Relaxed point defects in TaSi3Ni12 (Im-3m)

Each is one defect in a periodic cell, named by the atoms that it adds and removes. Nearby atoms may have rearranged, and its site needn't be the most stable one. Unless it was free, the lattice is the bulk crystal's, which may come from another functional.

One interstitial C atom (CNi48Si12Ta4), relaxed in PBEsol with the lattice free:
65
Lattice="7.031 7.0309 0.0209 7.031 -0.0209 -7.0309 -0.0209 7.0309 -7.0309" pbc="T T T"
Ni 8.808 8.805 -13.996
Si 10.563 10.56 -13.982
Ta 14.012 14.01 -14.016
Ni 5.282 5.28 -10.557
Si 13.978 10.56 -10.567
Si 10.563 13.975 -10.567
Ni 8.756 5.265 -10.548
Si 7.024 7.021 -10.549
Si 10.529 7.006 -10.533
Ni 8.752 8.749 -10.542
Ni 5.268 8.753 -10.548
Si 7.008 10.526 -10.533
Ta 10.531 10.529 -10.536
Ni 5.268 3.508 -8.767
Ni 3.51 5.266 -8.767
Ni 7.011 5.25 -8.815
Ni 10.543 5.265 -8.76
Ni 5.253 7.008 -8.815
Ni 8.8 7.012 -8.805
Ni 10.538 8.749 -8.756
Ni 7.015 8.798 -8.805
Ni 13.992 8.805 -8.812
Ni 5.268 10.541 -8.76
Ni 8.752 10.535 -8.756
Ni 8.808 13.989 -8.812
Ni 8.744 3.558 -8.749
Ni 3.561 8.742 -8.749
Ni 5.254 1.763 -7.034
Si 6.989 3.572 -6.994
Ni 5.239 5.237 -7.025
Ni 1.766 5.251 -7.034
Ni 8.811 5.25 -7.015
Si 3.575 6.987 -6.994
Ta 7.021 7.019 -7.025
Si 10.544 7.021 -7.028
Ni 5.253 8.808 -7.015
Ni 8.8 8.798 -7.019
Si 7.024 10.542 -7.028
Si 10.529 10.526 -7.012
Ni 5.258 -0.012 -5.262
Ni 7.03 1.763 -5.258
Ni 5.285 3.497 -5.289
Ni 8.763 3.508 -5.273
Ni -0.009 5.255 -5.262
Ni 3.5 5.282 -5.289
Ni 10.553 5.28 -5.287
Ni 1.766 7.028 -5.258
Ni 8.811 7.008 -5.257
Ni 3.51 8.76 -5.273
Ni 7.011 8.808 -5.257
Ni 10.543 8.753 -5.272
Ni 8.756 10.541 -5.272
Ni 5.282 10.55 -5.287
Ni 7.02 5.237 -5.243
Ni 5.239 7.018 -5.243
Si 6.989 6.987 -3.579
Ni 8.744 8.742 -3.565
Ta 3.54 3.538 -3.544
Ni 5.285 5.282 -3.504
Ni 8.763 5.266 -3.515
Ni 5.268 8.76 -3.515
C 1.756 1.753 -1.76
Ni 7.03 5.251 -1.77
Ni 5.254 7.028 -1.77
Ni 5.258 5.255 0.005
